Relaxed structures from a DFT study of the coincidence interface of Al(111) with Al-terminated α-Al2O3(0001)

They can include metastable forms and reference structures, such as a clean host or a free molecule. Learned potentials proposed many of the starting structures, and made any amorphous part.

A slab (Al80O48), relaxed in r2SCAN with the first 128 atoms held:
128
Lattice="8.4746 4.8928 0 -8.4746 4.8928 0 0 0 29.7952" pbc="T T F"
Al -1.418 0.819 6.748
Al -2.824 3.263 6.72
Al 1.407 0.818 6.741
Al -5.65 3.263 6.72
Al 0.005 3.267 6.741
Al 2.827 3.256 6.741
Al -4.236 5.703 6.748
Al -1.406 5.712 6.738
Al 1.418 5.712 6.748
Al 4.238 5.708 6.72
Al -2.824 8.149 6.738
Al -0.005 8.159 6.738
Al -4.237 2.447 9.01
Al -1.408 2.446 9.04
Al 1.413 2.447 9.026
Al -5.65 4.897 9.04
Al -2.823 4.898 9.04
Al 2.823 4.891 9.04
Al 5.654 4.89 9.04
Al -1.412 7.34 9.025
Al 1.409 7.339 9.04
Al 4.239 2.462 9.064
Al -8.462 4.885 9.064
Al -0.013 4.887 9.064
Al -0.01 1.634 11.284
Al -2.858 1.651 11.297
Al -4.237 4.039 11.297
Al -7.031 4.059 11.323
Al -1.444 4.061 11.323
Al 1.42 4.087 11.284
Al 4.239 4.114 11.323
Al 7.055 4.085 11.287
Al -5.645 6.514 11.284
Al -2.826 6.515 11.287
Al 0.01 6.528 11.287
Al 2.859 6.544 11.297
Al -0.02 3.257 13.561
Al 2.831 3.283 13.561
Al 5.642 3.282 13.57
Al -4.232 5.608 13.577
Al -7.046 5.694 13.561
Al -1.425 5.692 13.57
Al 1.499 5.763 13.577
Al 6.973 5.756 13.577
Al 0.022 8.153 13.57
Al -5.691 3.319 14.421
Al -2.755 3.271 14.421
Al 4.21 5.645 14.421
Al -0.012 0.012 15.905
Al 0.017 4.899 15.905
Al -4.24 7.323 15.905
O -2.777 3.295 16.356
O 4.243 5.651 16.356
O 2.773 8.18 16.356
O -1.419 0.885 16.547
O -0.032 3.235 16.534
O 2.818 3.305 16.534
O -7.021 5.695 16.534
O -4.292 5.669 16.547
O 1.476 5.681 16.547
O -1.398 5.776 16.539
O -2.773 8.11 16.539
O -0.064 8.134 16.539
Al -4.237 2.447 17.101
Al 1.413 2.447 17.296
Al 5.687 4.848 17.29
Al -2.803 4.948 17.29
Al 1.355 7.331 17.29
Al -1.337 2.456 17.592
Al 2.796 4.825 17.592
Al -5.694 4.954 17.592
Al -1.412 7.34 17.575
O -4.192 3.966 18.434
O 5.531 6.542 18.434
O 2.9 6.619 18.434
O 0.101 1.712 18.636
O 2.706 1.678 18.636
O 1.432 3.951 18.636
O -1.547 4.131 18.614
O 4.351 4.168 18.614
O 6.92 4.169 18.638
O -2.832 6.355 18.638
O 0.151 6.602 18.638
O 1.435 8.827 18.614
Al -0.012 0.02 19.414
Al 0.024 4.894 19.414
Al -4.248 7.319 19.414
Al -4.237 2.447 19.619
Al 1.413 2.447 19.879
Al 5.635 4.819 19.909
Al -2.752 4.917 19.909
Al 1.356 7.391 19.909
O 1.295 0.775 20.787
O -2.947 3.235 20.785
O 2.92 3.181 20.787
O 0.024 3.385 20.787
O -1.287 5.647 20.782
O 1.348 5.7 20.764
O 7.103 5.657 20.764
O -4.212 5.77 20.764
O 4.275 5.829 20.785
O -2.94 8.078 20.782
O 2.911 8.063 20.785
O -0.008 8.294 20.782
Al -1.409 2.445 21.777
Al -5.649 4.897 21.777
Al 2.823 4.892 21.777
Al -1.412 7.34 21.787
Al 0.001 0.001 22.049
Al 4.237 2.447 22.049
Al 0.001 4.893 22.049
Al -4.237 2.447 22.153
O -0.091 1.628 22.869
O -2.777 1.713 22.911
Al 1.413 2.447 22.874
O -1.375 4.008 22.871
O -7.02 4.145 22.871
O -4.33 4.078 22.911
O 4.159 4.081 22.871
O 1.455 4.159 22.869
O -5.6 6.447 22.869
O 2.872 6.443 22.911
O -0.086 6.519 22.88
O -2.786 6.602 22.88
O -1.364 8.899 22.88
Al -2.83 4.899 22.955
Al 5.658 4.896 22.955
Al 1.411 7.333 22.955

A slab (Al81O48), relaxed in r2SCAN with the first 129 atoms held:
129
Lattice="8.4746 4.8928 0 -8.4746 4.8928 0 0 0 29.7952" pbc="T T F"
Al 5.718 6.416 6.243
Al -1.345 8.87 6.276
Al -1.352 3.965 6.229
Al -2.755 6.404 6.238
Al 2.89 6.413 6.23
Al 0.073 1.535 6.253
Al -4.168 3.962 6.253
Al 1.482 3.972 6.251
Al 4.311 3.983 6.255
Al -5.584 6.417 6.261
Al 0.067 6.41 6.252
Al 1.491 8.859 6.256
Al -2.757 3.145 8.608
Al 0.048 3.159 8.573
Al 2.885 3.155 8.593
Al -6.996 5.605 8.565
Al -4.16 5.607 8.572
Al -1.352 5.584 8.554
Al 1.475 5.593 8.564
Al 4.311 5.605 8.555
Al 7.131 5.607 8.581
Al -2.762 8.044 8.556
Al 0.074 8.049 8.576
Al 2.903 8.044 8.558
Al 1.47 2.33 10.826
Al -5.575 4.758 10.839
Al 5.708 4.782 10.805
Al -1.351 7.222 10.806
Al 1.519 7.219 10.831
Al -1.319 2.348 10.904
Al -2.76 4.777 10.853
Al 0.076 4.795 10.884
Al 2.901 4.816 10.865
Al -4.161 7.229 10.881
Al 4.293 7.219 10.913
Al 0.073 9.679 10.875
Al 1.502 3.987 13.141
Al -5.589 6.386 13.109
Al 5.71 6.41 13.117
Al 0.071 6.47 13.084
Al -1.373 8.85 13.117
Al 1.462 8.83 13.129
Al -4.187 3.904 13.241
Al 4.272 3.972 13.182
Al -1.293 4.098 13.203
Al -2.821 6.442 13.188
Al 0.087 1.43 13.279
Al -1.397 2.507 15.272
Al 2.757 4.912 15.464
Al -0.203 5.02 15.629
Al -4.298 2.719 15.69
Al -4.194 7.3 15.715
Al 0.006 0.069 15.789
O 1.352 5.778 16.189
O 4.154 5.838 16.155
O 2.788 3.315 16.26
O 1.39 0.896 16.543
O -1.485 1.035 16.479
O -2.718 3.28 16.472
O -0.144 3.287 16.489
O -5.709 3.361 16.543
O 5.593 3.353 16.512
O -4.325 5.709 16.503
O -1.49 5.854 16.516
O -0.078 8.222 16.479
Al 1.443 2.577 17.208
Al 5.448 5.016 17.196
Al 1.362 7.327 17.19
Al -2.871 4.99 17.283
Al -5.736 4.957 17.525
Al -1.469 7.478 17.484
Al -1.466 2.487 17.869
O 0.107 6.693 18.536
O 2.639 1.819 18.587
O -4.141 4.224 18.593
O 6.889 4.224 18.59
O -2.826 6.444 18.616
O 5.539 6.445 18.595
O 1.393 8.94 18.634
O 0 1.753 18.692
O 1.297 4.021 18.69
O -1.564 4.165 18.669
O 4.275 4.203 18.69
O 2.676 6.645 18.7
Al -0.116 5.086 19.312
Al -4.249 7.318 19.343
Al -4.282 2.591 19.39
Al 8.42 4.913 19.38
Al 2.751 4.95 19.418
Al 1.302 2.451 19.835
Al 5.649 4.893 19.848
Al 1.375 7.502 19.836
Al -2.878 4.949 19.88
O 2.82 3.41 20.703
O -1.304 5.65 20.74
O 1.346 5.677 20.672
O 4.075 5.782 20.735
O -4.282 5.918 20.736
O 1.236 0.842 20.806
O -3.01 3.248 20.774
O -5.607 3.277 20.807
O 5.513 3.266 20.811
O 7.026 5.662 20.835
O -0.034 8.323 20.765
O 0.063 3.263 21.015
Al -1.504 2.446 21.846
Al -5.718 4.987 21.773
Al -1.444 7.377 21.757
Al -4.327 2.546 22.043
Al 4.214 2.497 22.03
Al -0.063 4.904 22.045
Al 2.786 4.944 22.083
Al 8.411 4.928 22.067
Al 1.218 2.516 22.626
O 2.757 1.699 22.747
O -0.105 6.548 22.815
O -2.917 1.736 22.857
O -1.447 4.047 22.892
O 4.143 4.1 22.933
O -7.071 4.228 22.89
O -4.394 4.165 22.89
Al 5.653 4.917 22.867
O 2.813 6.547 22.942
O -2.823 6.628 22.86
O -1.387 8.888 22.902
O -0.215 1.608 22.953
O 1.381 4.227 22.953
Al -2.887 4.939 23.028
Al 1.346 7.429 22.969

A slab (Al85O48), relaxed in r2SCAN with the first 133 atoms held:
133
Lattice="8.4746 4.8928 0 -8.4746 4.8928 0 0 0 29.7952" pbc="T T F"
Al -2.826 3.262 5.936
Al 7.06 5.708 5.937
Al 0.005 3.267 5.926
Al 2.819 3.258 5.943
Al 5.632 3.266 5.926
Al -7.069 5.702 5.937
Al -4.245 5.701 5.936
Al -1.423 5.71 5.936
Al 1.404 5.708 5.943
Al 4.233 5.708 5.943
Al 2.819 8.14 5.926
Al -0.01 8.156 5.937
Al 1.399 2.436 8.29
Al -4.236 2.455 8.284
Al -1.4 2.454 8.288
Al -5.657 4.871 8.288
Al -2.831 4.891 8.322
Al -0.019 4.893 8.284
Al 2.819 4.891 8.282
Al 5.654 4.89 8.29
Al 8.468 4.891 8.325
Al -4.239 7.326 8.284
Al -1.436 7.349 8.288
Al 1.402 7.348 8.29
Al -2.771 1.664 10.547
Al -5.656 6.452 10.547
Al -0.067 6.557 10.547
Al 1.389 4.075 10.556
Al 4.24 4.061 10.556
Al 2.827 6.537 10.556
Al 0.011 1.633 10.684
Al -4.235 4.066 10.677
Al -1.415 4.088 10.677
Al 7.044 4.088 10.684
Al -2.844 6.519 10.677
Al 1.401 8.951 10.684
Al 2.794 3.094 12.726
Al 1.274 5.811 12.726
Al 4.387 5.768 12.726
Al -1.361 0.841 13.062
Al -5.591 3.234 13.058
Al -2.821 3.233 13.056
Al -0.017 3.329 13.058
Al -7.073 5.643 13.062
Al -4.272 5.711 13.056
Al -1.401 5.728 13.056
Al -2.886 8.109 13.058
Al -0.059 8.189 13.062
Al 2.819 4.891 14.464
Al 1.421 2.449 15.139
Al 5.632 4.902 15.139
Al 1.402 7.322 15.139
Al -2.831 4.891 15.167
Al 4.25 2.46 15.529
Al -0.003 4.867 15.529
Al 8.468 4.891 15.529
Al 4.208 7.346 15.529
O 0.108 1.698 16.425
O 2.708 1.705 16.417
O -1.54 4.135 16.433
O 6.939 4.14 16.425
O -4.132 4.15 16.433
O -2.822 6.388 16.433
O 5.633 6.389 16.417
O 0.115 6.579 16.417
O 1.409 8.835 16.425
O 1.399 3.948 16.528
O 4.345 4.133 16.528
O 2.712 6.592 16.528
Al -1.425 2.438 17.212
Al -5.659 4.9 17.212
Al -1.409 7.335 17.212
Al 2.819 4.891 17.361
Al 1.399 2.45 17.804
Al -2.831 4.891 17.803
Al 5.642 4.882 17.804
Al 1.415 7.341 17.804
O -1.417 0.949 18.574
O -2.721 3.184 18.58
O -0.138 3.191 18.592
O -5.65 3.409 18.592
O 2.819 3.394 18.626
O -6.953 5.637 18.574
O -4.365 5.65 18.58
O 1.522 5.639 18.626
O 4.115 5.64 18.626
O -1.408 5.84 18.58
O -2.705 8.073 18.592
O -0.124 8.087 18.574
Al -4.244 2.453 19.428
Al -0.013 4.886 19.428
Al 8.468 4.891 19.413
Al -4.236 7.334 19.428
Al -1.421 2.443 19.862
Al -5.656 4.894 19.862
Al 2.819 4.891 19.927
Al -1.416 7.336 19.862
O -0.021 1.513 20.744
O -7.162 4.146 20.744
O -1.311 9.014 20.744
O -2.922 1.7 20.756
O -4.257 3.964 20.751
O 4.224 3.959 20.767
O -1.316 4.12 20.751
O 1.309 4.14 20.767
O -0.022 6.408 20.756
O -5.549 6.565 20.756
O -2.921 6.589 20.751
O 2.923 6.574 20.767
Al 1.405 2.444 21.764
Al -2.831 4.891 21.761
Al 5.645 4.89 21.764
Al 1.406 7.339 21.764
Al 4.233 2.446 22.042
Al -0.006 4.889 22.042
Al 8.468 4.891 22.027
Al 4.228 7.338 22.042
O 1.358 0.887 22.853
Al -1.423 2.443 22.912
O 2.779 3.185 22.868
O -2.88 3.334 22.86
O 0.077 3.26 22.861
O 5.602 3.332 22.861
Al -5.656 4.896 22.912
O -1.459 5.627 22.86
O 7.016 5.628 22.853
O -4.155 5.712 22.86
O 4.316 5.71 22.868
O 1.36 5.778 22.868
Al -1.415 7.335 22.912
O 2.777 8.081 22.861
O 0.081 8.158 22.853
Al 2.819 4.891 22.962

A slab (Al81O48), relaxed in r2SCAN with the first 129 atoms held:
129
Lattice="8.4746 4.8928 0 -8.4746 4.8928 0 0 0 29.7952" pbc="T T F"
Al 5.535 5.055 5.99
Al -1.529 7.506 6.001
Al -0.124 0.163 6.043
Al -4.362 2.622 6.031
Al -1.54 2.629 6.01
Al 1.286 2.621 5.999
Al -5.777 5.057 6.041
Al -2.94 5.074 5.995
Al -0.128 5.074 6.012
Al 2.706 5.07 6.021
Al 1.284 7.508 6.009
Al 4.126 2.621 6.054
Al -2.935 1.799 8.32
Al -0.121 1.822 8.321
Al 2.688 1.804 8.333
Al -7.199 4.218 8.344
Al 1.303 4.243 8.329
Al 6.928 4.242 8.326
Al -4.363 4.254 8.31
Al -1.538 4.264 8.328
Al -2.937 6.682 8.33
Al -0.116 6.691 8.335
Al 2.698 6.675 8.327
Al 4.136 4.256 8.357
Al -1.519 0.958 10.593
Al 1.261 0.968 10.592
Al -5.768 3.413 10.584
Al -2.98 3.436 10.57
Al 2.726 3.432 10.627
Al 5.546 3.401 10.641
Al -0.115 3.457 10.59
Al -4.351 5.898 10.596
Al -1.521 5.898 10.643
Al 1.27 5.874 10.624
Al 4.115 5.903 10.619
Al -0.16 8.321 10.67
Al -1.547 2.607 12.777
Al 1.305 2.597 12.815
Al -2.962 5.047 12.797
Al -5.773 5.067 12.825
Al 5.538 5.055 12.803
Al 1.29 7.526 12.825
Al 2.7 5.075 12.915
Al 4.189 2.593 13.04
Al -0.172 5.053 13.044
Al -0.127 0.169 13.137
Al -4.367 2.653 13.077
Al -1.416 2.49 15.264
Al 2.776 4.973 15.492
Al -4.333 2.661 15.691
Al -0.174 5.082 15.661
Al -4.198 7.294 15.683
Al 0.004 0.014 15.781
O 2.772 3.329 16.198
O 4.185 5.809 16.23
O 1.364 5.779 16.258
O -2.729 3.281 16.417
O -0.149 3.292 16.415
O 1.376 0.893 16.512
O -1.48 1.036 16.451
O 5.592 3.334 16.5
O -5.718 3.364 16.536
O -4.335 5.702 16.473
O -1.508 5.847 16.513
O -0.085 8.187 16.493
Al 1.443 2.583 17.156
Al 5.472 4.985 17.21
Al 1.363 7.336 17.22
Al -2.89 4.979 17.26
Al -5.745 4.963 17.495
Al -1.483 7.457 17.479
Al -1.477 2.477 17.859
O 2.632 1.819 18.554
O -4.143 4.217 18.575
O -1.569 4.155 18.647
O 6.873 4.228 18.574
O -2.837 6.437 18.607
O 5.543 6.446 18.596
O 0.095 6.687 18.553
O 1.383 8.935 18.625
O -0.01 1.749 18.669
O 1.289 4.017 18.669
O 4.271 4.195 18.689
O 2.669 6.648 18.7
Al -0.124 5.072 19.311
Al -4.261 7.313 19.33
Al -4.286 2.589 19.381
Al 2.743 4.946 19.4
Al 8.409 4.912 19.369
Al 1.294 2.448 19.805
Al 5.637 4.893 19.85
Al 1.364 7.498 19.839
Al -2.886 4.947 19.863
O 2.811 3.401 20.686
O -1.314 5.644 20.732
O 1.345 5.67 20.669
O 4.069 5.78 20.727
O -4.29 5.914 20.721
O 1.231 0.846 20.791
O -3.018 3.248 20.764
O -5.616 3.277 20.801
O 5.508 3.264 20.805
O 7.023 5.66 20.822
O -0.045 8.327 20.758
O 0.049 3.268 20.986
Al -1.453 7.376 21.75
Al -1.512 2.446 21.83
Al -5.723 4.985 21.761
Al -4.335 2.544 22.035
Al 4.208 2.495 22.017
Al -0.071 4.9 22.035
Al 2.775 4.944 22.067
Al 8.401 4.927 22.055
Al 1.217 2.51 22.599
O 2.754 1.694 22.735
O -2.923 1.733 22.845
O -0.111 6.547 22.803
O -2.83 6.625 22.85
O -0.22 1.61 22.933
O -1.453 4.043 22.882
O 4.131 4.098 22.92
O -7.08 4.228 22.878
O -4.401 4.162 22.881
O 1.373 4.219 22.936
Al 5.642 4.914 22.87
O 2.805 6.544 22.935
O -1.396 8.888 22.896
Al -2.893 4.935 23.015
Al 1.339 7.429 22.967

A slab (Al81O48), relaxed in r2SCAN with the first 129 atoms held:
129
Lattice="8.4746 4.8928 0 -8.4746 4.8928 0 0 0 29.7952" pbc="T T F"
Al 5.59 5.061 6.001
Al -1.461 7.505 6.023
Al -0.039 0.182 6.038
Al -4.286 2.616 6.013
Al -1.45 2.619 5.991
Al 1.363 2.614 5.955
Al 4.176 2.618 6.043
Al -0.042 5.048 6.005
Al -5.703 5.075 6.009
Al -2.862 5.057 6
Al 2.767 5.053 6.005
Al 1.365 7.515 6.018
Al -2.871 1.779 8.308
Al -0.041 1.816 8.328
Al 2.757 1.808 8.335
Al -4.275 4.245 8.303
Al -1.442 4.222 8.325
Al 1.373 4.232 8.336
Al 6.993 4.243 8.316
Al -7.101 4.261 8.337
Al -2.865 6.669 8.314
Al -0.035 6.692 8.316
Al 2.764 6.682 8.319
Al 4.163 4.247 8.359
Al -1.43 0.973 10.61
Al -5.684 3.422 10.588
Al -2.897 3.417 10.565
Al 5.589 3.412 10.584
Al -4.295 5.891 10.592
Al -1.437 5.854 10.572
Al 1.359 5.85 10.625
Al 4.181 5.896 10.607
Al -0.043 8.338 10.588
Al 1.338 1.014 10.668
Al -0.006 3.436 10.664
Al 2.764 3.399 10.716
Al -1.485 2.628 12.779
Al 5.61 5.043 12.802
Al -5.716 5.062 12.839
Al -2.89 5.062 12.788
Al -1.453 7.496 12.838
Al 1.349 7.513 12.815
Al 2.78 5.068 12.913
Al -0.089 5.03 13.044
Al -0.052 0.179 13.139
Al -4.296 2.646 13.095
Al 4.211 2.59 13.052
Al -1.423 2.489 15.267
Al 2.777 4.975 15.492
Al -4.329 2.658 15.703
Al -0.167 5.077 15.658
Al -4.208 7.296 15.687
Al 0.014 0.02 15.781
O 2.767 3.332 16.199
O 4.184 5.808 16.242
O 1.366 5.784 16.257
O -1.479 1.033 16.446
O -2.725 3.28 16.428
O -0.149 3.291 16.413
O 1.381 0.895 16.518
O 5.59 3.331 16.502
O -5.715 3.366 16.54
O -4.331 5.702 16.477
O -1.502 5.846 16.51
O -0.083 8.192 16.492
Al 1.442 2.584 17.157
Al 5.475 4.982 17.214
Al 1.364 7.338 17.22
Al -2.885 4.982 17.262
Al -5.741 4.965 17.5
Al -1.48 7.458 17.478
Al -1.475 2.48 17.86
O 2.638 1.823 18.557
O -4.139 4.219 18.578
O -1.564 4.158 18.649
O 6.875 4.229 18.572
O -2.831 6.438 18.607
O 5.548 6.448 18.597
O 0.097 6.69 18.553
O 1.384 8.939 18.628
O -0.005 1.752 18.666
O 1.292 4.02 18.669
O 4.274 4.196 18.691
O 2.671 6.651 18.701
Al -0.12 5.074 19.313
Al -4.254 7.314 19.33
Al -4.282 2.589 19.381
Al 2.746 4.949 19.399
Al 8.408 4.916 19.369
Al 1.298 2.451 19.804
Al 1.367 7.501 19.839
Al -2.882 4.948 19.865
Al 5.64 4.894 19.853
O 2.813 3.405 20.69
O -1.312 5.646 20.733
O 1.348 5.672 20.668
O 4.072 5.783 20.726
O -4.286 5.915 20.722
O 1.236 0.851 20.794
O -3.015 3.248 20.765
O -5.613 3.279 20.802
O 5.51 3.262 20.803
O 7.034 5.662 20.813
O -0.043 8.328 20.759
O 0.052 3.27 20.984
Al -1.45 7.377 21.749
Al -1.507 2.446 21.828
Al -5.72 4.986 21.763
Al -4.332 2.544 22.034
Al 4.211 2.495 22.017
Al -0.069 4.901 22.037
Al 2.776 4.944 22.066
Al 8.404 4.929 22.054
Al 1.221 2.51 22.593
O 2.759 1.695 22.738
O -2.918 1.732 22.844
O -0.108 6.549 22.804
O -0.217 1.612 22.932
O -1.451 4.043 22.882
O 4.133 4.099 22.923
O -7.078 4.23 22.878
O -4.398 4.161 22.882
O 1.375 4.22 22.936
Al 5.643 4.915 22.891
O 2.808 6.544 22.934
O -2.827 6.626 22.851
O -1.395 8.892 22.895
Al -2.891 4.936 23.015
Al 1.343 7.43 22.966

A slab (Al82O48), relaxed in r2SCAN with the first 130 atoms held:
130
Lattice="8.4746 4.8928 0 -8.4746 4.8928 0 0 0 29.7952" pbc="T T F"
Al -2.66 1.643 6.191
Al -1.257 8.992 6.217
Al 0.169 1.655 6.198
Al -6.894 4.082 6.203
Al -4.071 4.079 6.196
Al -1.249 4.084 6.179
Al 1.573 4.088 6.193
Al 4.407 4.107 6.197
Al -5.494 6.537 6.208
Al -2.657 6.527 6.193
Al 0.158 6.529 6.202
Al 2.989 6.529 6.191
Al -5.475 3.269 8.518
Al -2.661 3.267 8.549
Al 0.151 3.279 8.53
Al 2.982 3.274 8.541
Al -6.906 5.72 8.524
Al -4.062 5.719 8.529
Al -1.249 5.708 8.52
Al 1.576 5.713 8.53
Al 4.398 5.732 8.529
Al -2.674 8.171 8.519
Al 0.162 8.169 8.529
Al -1.254 0.84 8.552
Al 1.563 2.452 10.778
Al -5.478 4.887 10.784
Al -2.654 4.902 10.804
Al 0.153 4.902 10.83
Al 2.992 4.916 10.83
Al 5.811 4.902 10.776
Al -4.06 7.347 10.846
Al -1.252 7.346 10.778
Al 1.588 7.352 10.765
Al -4.074 2.47 10.853
Al -1.238 2.469 10.874
Al -8.308 4.913 10.859
Al -2.694 1.634 13.113
Al -6.905 4.077 13.113
Al 1.58 4.089 13.099
Al 4.393 4.065 13.147
Al -5.482 6.512 13.086
Al 2.982 6.548 13.143
Al 0.162 6.56 13.07
Al -1.244 8.965 13.125
Al 0.18 1.574 13.232
Al -4.07 4.064 13.182
Al -1.203 4.181 13.201
Al -2.7 6.552 13.159
Al -1.352 2.517 15.263
Al 2.852 4.985 15.483
Al -0.121 5.018 15.644
Al -4.24 2.647 15.661
Al -4.115 7.317 15.7
Al 0.079 0.065 15.778
O 2.859 3.339 16.212
O 1.411 5.767 16.233
O 4.254 5.814 16.254
O -2.66 3.277 16.448
O 1.465 0.903 16.516
O -1.398 1.037 16.465
O -0.075 3.287 16.477
O 5.678 3.344 16.505
O -5.626 3.36 16.518
O -4.253 5.723 16.481
O -1.421 5.849 16.507
O -0.004 8.221 16.473
Al 1.529 2.59 17.179
Al 5.558 4.997 17.223
Al 1.44 7.338 17.192
Al -2.808 4.984 17.262
Al -5.657 4.959 17.496
Al -1.391 7.464 17.478
Al -1.384 2.486 17.863
O 0.179 6.699 18.534
O 2.717 1.826 18.56
O -7.003 4.045 18.614
O -4.064 4.227 18.575
O 6.962 4.23 18.578
O -2.75 6.445 18.606
O 5.633 6.45 18.606
O 0.077 1.749 18.683
O 1.376 4.022 18.675
O -1.486 4.165 18.656
O 4.359 4.199 18.693
O 2.755 6.65 18.695
Al -0.038 5.085 19.303
Al -4.174 7.317 19.333
Al 0.027 0.019 19.369
Al -4.2 2.596 19.376
Al 2.831 4.951 19.406
Al 1.379 2.452 19.816
Al 1.455 7.502 19.83
Al 5.725 4.898 19.853
Al -2.798 4.953 19.866
O 2.898 3.408 20.689
O -1.226 5.652 20.731
O 1.425 5.678 20.66
O 4.153 5.782 20.731
O -4.203 5.921 20.722
O 1.317 0.844 20.791
O -5.527 3.282 20.796
O -2.932 3.255 20.764
O 5.597 3.27 20.809
O 7.101 5.663 20.838
O 0.045 8.331 20.751
O 0.139 3.268 20.997
Al -1.425 2.451 21.838
Al -5.637 4.99 21.761
Al -1.364 7.38 21.751
Al 4.296 2.5 22.022
Al -4.247 2.551 22.033
Al 0.018 4.906 22.032
Al 0.017 0.039 22.058
Al 2.868 4.948 22.074
Al 1.302 2.519 22.61
O 2.839 1.701 22.736
O -2.837 1.741 22.85
O -0.023 6.551 22.803
O -0.132 1.613 22.941
O -1.364 4.049 22.883
O 4.224 4.104 22.923
O -6.991 4.231 22.879
O -4.315 4.168 22.88
O 1.462 4.23 22.939
Al 5.737 4.921 22.85
O -2.743 6.628 22.852
O 2.892 6.551 22.934
O -1.304 8.889 22.898
Al -2.806 4.94 23.019
Al 1.426 7.433 22.969

A slab (Al85O48), relaxed in r2SCAN with the first 133 atoms held:
133
Lattice="8.4746 4.8928 0 -8.4746 4.8928 0 0 0 29.7952" pbc="T T F"
Al -2.846 3.216 6.13
Al 7.051 5.665 6.153
Al 2.816 3.211 6.133
Al -7.071 5.664 6.149
Al -4.251 5.657 6.148
Al -2.836 8.101 6.145
Al -0.012 8.113 6.134
Al 2.814 8.115 6.144
Al -0.019 3.213 6.151
Al -1.432 5.666 6.156
Al 1.407 5.665 6.164
Al 4.223 5.659 6.156
Al -1.431 2.409 8.491
Al 1.406 2.404 8.501
Al -5.662 4.844 8.513
Al -2.841 4.841 8.51
Al -0.014 4.845 8.526
Al 2.815 4.839 8.505
Al 5.636 4.842 8.52
Al -4.252 7.298 8.5
Al -1.422 7.299 8.488
Al 1.398 7.301 8.505
Al 4.232 7.298 8.498
Al -0.015 9.735 8.515
Al -0.041 1.608 10.778
Al -4.253 4.024 10.828
Al 1.403 4.022 10.848
Al 4.224 4.016 10.85
Al -5.667 6.483 10.81
Al -2.814 6.491 10.783
Al -0.009 6.493 10.826
Al 2.809 6.462 10.784
Al 5.627 6.479 10.829
Al 1.402 8.925 10.839
Al -1.434 4.03 10.854
Al -1.42 8.92 10.851
Al -4.196 5.702 13.041
Al 1.32 0.844 13.05
Al -1.379 5.677 13.148
Al 1.401 5.668 13.137
Al 4.188 5.668 13.143
Al 7.06 5.667 13.138
Al 2.819 8.043 13.109
Al -2.85 3.149 13.181
Al -0.027 3.247 13.199
Al 2.824 3.22 13.217
Al -2.836 8.059 13.194
Al -0.007 8.126 13.209
Al -5.706 4.933 14.992
Al -2.818 4.848 15.22
Al 5.614 4.846 15.251
Al 1.385 2.478 15.508
Al 8.375 4.894 15.513
Al 1.425 7.312 15.501
Al -0.062 4.881 15.576
Al -4.171 7.338 15.603
Al 4.274 7.29 15.606
O -0.009 1.628 16.339
O -6.948 4.15 16.319
O -5.654 6.365 16.326
O 1.379 4.07 16.394
O 0.005 6.538 16.354
O 2.812 6.512 16.374
O -1.564 4.1 16.537
O 6.944 4.101 16.532
O 5.644 6.347 16.528
O -2.831 6.351 16.527
O -4.217 4.127 16.573
O 4.317 4.105 16.572
Al -1.349 2.386 17.27
Al 2.712 4.93 17.286
Al -1.347 7.29 17.269
Al -5.745 4.883 17.564
Al -2.867 4.876 17.851
Al 5.595 4.87 17.858
O -1.443 5.836 18.648
O -1.454 0.943 18.654
O -2.719 3.191 18.681
O -0.137 3.159 18.737
O -4.382 5.623 18.738
O 1.507 5.576 18.747
O 4.099 5.629 18.708
O -2.695 8.075 18.679
O -0.113 8.067 18.74
O -5.655 3.395 18.807
O 2.832 3.35 18.771
O -6.983 5.582 18.794
Al -0.096 4.872 19.433
Al -4.187 2.424 19.51
Al 1.405 2.415 19.479
Al 8.353 4.879 19.46
Al -4.18 7.335 19.505
Al 1.407 7.281 19.479
Al -1.477 2.464 19.959
Al 2.891 4.831 20.015
Al -1.469 7.346 19.958
Al -5.59 4.832 20.155
O 0.061 1.512 20.717
O 0.069 6.402 20.701
O 2.791 6.603 20.736
O -2.932 1.693 20.839
O 2.786 1.711 20.778
O 1.336 3.934 20.793
O -1.282 4.134 20.85
O -2.933 6.584 20.834
O 1.341 8.823 20.841
O -4.181 3.912 20.885
O 4.285 3.917 20.856
O -1.279 9.023 20.853
Al -2.825 4.906 21.887
Al 5.64 4.904 21.874
Al 0.059 4.835 22.1
Al 0.056 9.726 22.128
Al 1.529 2.422 22.2
Al -4.176 2.49 22.21
Al 4.287 2.487 22.193
Al 1.531 7.325 22.204
O -1.385 5.645 22.897
O 7.083 5.642 22.905
O -7.039 5.677 22.932
O -4.176 5.714 22.881
O 1.436 5.68 22.911
O 4.299 5.714 22.88
O 0.113 3.239 23.014
O 2.876 3.228 23.031
O -2.796 3.348 23.002
O 5.668 3.348 22.988
O 0.106 8.126 23.029
O 2.881 8.118 23.04
Al -1.38 2.428 23.184
Al -1.392 7.322 23.186
Al -5.565 4.914 23.73
Al 2.902 4.913 23.691
